Relaxed structures: P63mc GaN(10-10) on R-3 Ba2BiSbO6(10-11)

4 cells of GaN(10-10) on 2 of Ba2BiSbO6(10-11), with [1-213] along [1-10-1]; the film is strained by +0.2% and −4.7% in the plane and +1.7% along its normal. The learned potential PET-MAD placed the film on the substrate, for up to three pairs of terminations. DFT then relaxed up to 6 Å on each side of the interface, with the rest of the substrate held and the rest of the film rigid, and the same atoms of each slab alone.

The interface (16 Ba, 8 Bi, 56 Ga, 56 N, 48 O and 8 Sb atoms), relaxed in r2SCAN+rVV10:
192
Lattice="6.0145 0 0 -0.1034 10.4764 0 0 0 51.84" pbc="T T F"
Bi 5.882 6.919 6.718
O 5.775 4.995 7.426
O 2.934 10.005 7.561
Ba 2.812 4.643 7.732
Ba 5.665 0.249 7.758
O 1.584 7.278 7.838
O 1.232 2.548 7.974
O 4.378 2.531 7.999
O 4.516 7.664 8.079
Sb 5.821 3.444 8.927
Sb 2.796 8.643 8.881
O 1.172 9.493 9.703
O 1.174 4.496 9.943
O 4.435 4.507 9.896
Ba 2.785 1.593 9.977
O 4.045 9.698 10.083
O 5.83 2.007 10.336
Ba 5.876 6.922 10.279
O 2.823 7.251 10.288
Bi 2.868 5.166 11.407
Bi 5.781 10.425 11.4
O 2.9 3.141 12.504
O 5.856 8.379 12.504
Ba 5.876 3.431 12.651
Ba 2.817 8.67 12.651
O 1.647 0.628 12.755
O 4.602 5.867 12.755
O 4.451 0.819 12.973
O 1.392 6.057 12.973
Sb 2.904 1.696 13.883
Sb 5.859 6.934 13.883
O 1.357 2.573 14.793
O 4.312 7.811 14.793
O 4.161 2.763 15.011
O 1.102 8.001 15.011
Ba 2.887 5.198 15.116
Ba 5.843 10.437 15.116
O 2.907 0.25 15.263
O 5.863 5.488 15.263
Bi 5.911 3.452 16.356
Bi 2.852 8.69 16.356
O 5.959 1.415 17.45
O 2.9 6.653 17.45
Ba 2.92 1.705 17.596
Ba 5.876 6.944 17.596
O 1.647 4.141 17.701
O 4.602 9.379 17.701
O 4.451 4.331 17.919
O 1.392 9.569 17.919
Sb 2.904 5.208 18.829
Sb 5.859 10.446 18.829
O 4.415 0.847 19.739
O 1.357 6.085 19.739
O 1.205 1.037 19.957
O 4.161 6.275 19.957
Ba 5.946 3.472 20.061
Ba 2.887 8.71 20.061
O 2.907 3.763 20.208
O 5.863 9.001 20.208
Bi 2.945 1.714 21.31
Bi 5.811 6.957 21.36
O 5.621 4.847 22.2
Ba 2.835 5.3 22.36
O 2.689 10.227 22.505
Ba -0.032 10.445 22.622
O 4.771 2.249 22.682
O 4.173 7.686 22.723
O 1.471 2.723 22.841
O 1.458 7.84 22.999
Sb 5.886 3.528 23.704
Sb 2.918 8.788 23.925
O 1.012 4.985 24.405
O 4.23 4.269 24.535
O 4.455 9.721 24.56
Ba 3.262 1.568 24.868
Ba 5.881 7.479 25.061
O 1.636 9.729 25.247
O 0.064 2.305 25.302
O 3.029 7.352 25.449
Bi 2.552 5.009 25.798
Ga 0.405 2.342 27.168
Ga 1.851 10.128 27.181
N 3.554 0.663 27.326
N 2.065 3.318 27.351
N 0.628 5.891 27.404
Ga 3.42 7.649 27.356
N 5.075 8.474 27.401
Ga 5.065 4.996 27.714
N 0.594 0.677 28.13
Ga 4.821 10.169 28.149
Ga 3.376 2.252 28.27
N 5.084 3.236 28.286
N 3.535 5.915 28.327
Ga 0.371 7.572 28.348
N 2.023 8.536 28.271
Ga 1.865 4.872 28.488
Ga 1.146 0.978 30.023
N 2.82 1.973 30.114
Ga 2.619 8.892 30.094
N 4.293 9.841 30.084
Ga 5.632 3.559 30.17
N 1.273 4.567 30.233
Ga 4.131 6.269 30.192
N 5.808 7.202 30.166
Ga 4.15 0.968 31.073
N 5.845 1.928 31.097
Ga 2.641 3.575 31.12
N 4.301 4.583 31.103
Ga 1.115 6.249 31.131
N 2.777 7.236 31.104
Ga 5.597 8.876 31.084
N 1.265 9.844 31.077
N 3.599 0.656 32.913
Ga 0.393 2.299 32.93
N 2.069 3.276 32.913
Ga 4.878 4.918 32.93
N 0.54 5.895 32.913
Ga 3.348 7.537 32.93
N 5.025 8.514 32.913
Ga 1.819 10.156 32.93
N 0.591 0.658 33.91
Ga 3.401 2.298 33.892
N 5.076 3.277 33.91
Ga 1.871 4.917 33.892
N 3.546 5.896 33.91
Ga 0.342 7.536 33.892
N 2.017 8.515 33.91
Ga 4.827 10.155 33.892
Ga 1.158 0.99 35.732
N 2.834 1.966 35.715
Ga 5.643 3.609 35.732
N 1.304 4.585 35.715
Ga 4.113 6.228 35.732
N 5.789 7.204 35.715
Ga 2.584 8.847 35.732
N 4.26 9.823 35.715
Ga 4.165 0.988 36.694
N 5.841 1.967 36.712
Ga 2.636 3.607 36.694
N 4.311 4.586 36.712
Ga 1.106 6.226 36.694
N 2.782 7.206 36.712
Ga 5.591 8.846 36.694
N 1.252 9.825 36.712
N 3.599 0.656 38.517
Ga 0.393 2.299 38.534
N 2.069 3.276 38.517
Ga 4.878 4.918 38.534
N 0.54 5.895 38.517
Ga 3.348 7.537 38.534
N 5.025 8.514 38.517
Ga 1.819 10.156 38.534
N 0.591 0.658 39.514
Ga 3.401 2.298 39.496
N 5.076 3.277 39.514
Ga 1.871 4.917 39.496
N 3.546 5.896 39.514
Ga 0.342 7.536 39.496
N 2.017 8.515 39.514
Ga 4.827 10.155 39.496
Ga 1.145 0.985 41.346
N 2.824 1.966 41.315
Ga 5.63 3.604 41.346
N 1.294 4.585 41.315
Ga 4.1 6.223 41.346
N 5.779 7.204 41.315
Ga 2.571 8.842 41.346
N 4.25 9.823 41.315
Ga 4.181 1.002 42.244
Ga 2.651 3.621 42.244
Ga 1.122 6.24 42.244
Ga 5.607 8.859 42.244
N 5.845 1.974 42.321
N 4.315 4.593 42.321
N 2.786 7.212 42.321
N 1.256 9.831 42.321
N 3.578 0.653 44.122
N 2.049 3.273 44.122
N 0.519 5.892 44.122
N 5.004 8.511 44.122
Ga 0.382 2.297 44.224
Ga 4.867 4.916 44.224
Ga 3.337 7.535 44.224
Ga 1.808 10.155 44.224
Ga 3.555 2.397 44.811
Ga 2.025 5.016 44.811
Ga 0.496 7.635 44.811
Ga 4.981 10.254 44.811
N 0.604 0.671 45.12
N 5.089 3.29 45.12
N 3.56 5.909 45.12
N 2.03 8.528 45.12

The strained slab of P63mc GaN(10-10) alone (56 Ga and 56 N atoms), relaxed in r2SCAN+rVV10:
112
Lattice="6.0145 0 0 -0.1034 10.4764 0 0 0 32" pbc="T T F"
N 3.602 0.665 7.098
N 2.072 3.284 7.098
N 0.543 5.903 7.098
N 5.028 8.522 7.098
Ga 0.538 2.388 7.391
Ga 5.023 5.007 7.391
Ga 3.494 7.627 7.391
Ga 1.964 10.246 7.391
Ga 3.38 2.292 7.983
Ga 1.851 4.911 7.983
Ga 0.321 7.53 7.983
Ga 4.806 10.149 7.983
N 0.563 0.647 8.09
N 5.048 3.266 8.09
N 3.519 5.885 8.09
N 1.989 8.504 8.09
N 2.829 1.97 9.896
N 1.299 4.589 9.897
N 5.784 7.208 9.897
N 4.255 9.827 9.897
Ga 1.166 0.999 9.964
Ga 5.651 3.618 9.964
Ga 4.121 6.237 9.964
Ga 2.592 8.856 9.964
Ga 4.145 0.983 10.864
N 5.825 1.964 10.898
Ga 2.616 3.602 10.864
N 4.295 4.583 10.898
Ga 1.086 6.221 10.864
N 2.766 7.202 10.898
Ga 5.571 8.84 10.864
N 1.236 9.821 10.898
N 3.59 0.658 12.7
Ga 0.384 2.3 12.717
N 2.061 3.277 12.7
Ga 4.869 4.919 12.717
N 0.531 5.896 12.7
Ga 3.34 7.538 12.717
N 5.016 8.515 12.7
Ga 1.81 10.158 12.717
N 0.582 0.659 13.697
Ga 3.392 2.299 13.679
N 5.067 3.278 13.697
Ga 1.863 4.918 13.679
N 3.538 5.897 13.697
Ga 0.333 7.537 13.679
N 2.008 8.516 13.697
Ga 4.818 10.156 13.679
Ga 1.149 0.991 15.519
N 2.825 1.967 15.502
Ga 5.634 3.61 15.519
N 1.296 4.586 15.502
Ga 4.104 6.229 15.519
N 5.781 7.205 15.502
Ga 2.575 8.848 15.519
N 4.251 9.825 15.502
Ga 4.157 0.99 16.481
N 5.832 1.969 16.498
Ga 2.627 3.609 16.481
N 4.303 4.588 16.498
Ga 1.098 6.228 16.481
N 2.773 7.207 16.498
Ga 5.583 8.847 16.481
N 1.244 9.826 16.498
N 3.59 0.658 18.304
Ga 0.384 2.3 18.321
N 2.061 3.277 18.304
Ga 4.869 4.919 18.321
N 0.531 5.896 18.304
Ga 3.34 7.538 18.321
N 5.016 8.515 18.304
Ga 1.81 10.158 18.321
N 0.582 0.659 19.3
Ga 3.392 2.299 19.283
N 5.067 3.278 19.3
Ga 1.863 4.918 19.283
N 3.538 5.897 19.3
Ga 0.333 7.537 19.283
N 2.008 8.516 19.3
Ga 4.818 10.156 19.283
Ga 1.136 0.986 21.133
N 2.815 1.967 21.102
Ga 5.621 3.605 21.133
N 1.286 4.586 21.102
Ga 4.092 6.224 21.133
N 5.771 7.205 21.102
Ga 2.562 8.843 21.133
N 4.241 9.824 21.102
Ga 4.172 1.003 22.031
Ga 2.643 3.622 22.031
Ga 1.113 6.241 22.031
Ga 5.598 8.86 22.031
N 5.836 1.975 22.108
N 4.307 4.594 22.108
N 2.777 7.213 22.108
N 1.248 9.832 22.108
N 3.57 0.655 23.909
N 2.04 3.274 23.909
N 0.511 5.893 23.909
N 4.996 8.512 23.909
Ga 0.373 2.299 24.011
Ga 4.858 4.918 24.011
Ga 3.329 7.537 24.011
Ga 1.799 10.156 24.011
Ga 3.546 2.398 24.598
Ga 2.017 5.017 24.598
Ga 0.487 7.636 24.598
Ga 4.972 10.255 24.598
N 0.596 0.672 24.907
N 5.08 3.291 24.907
N 3.551 5.91 24.907
N 2.022 8.529 24.907
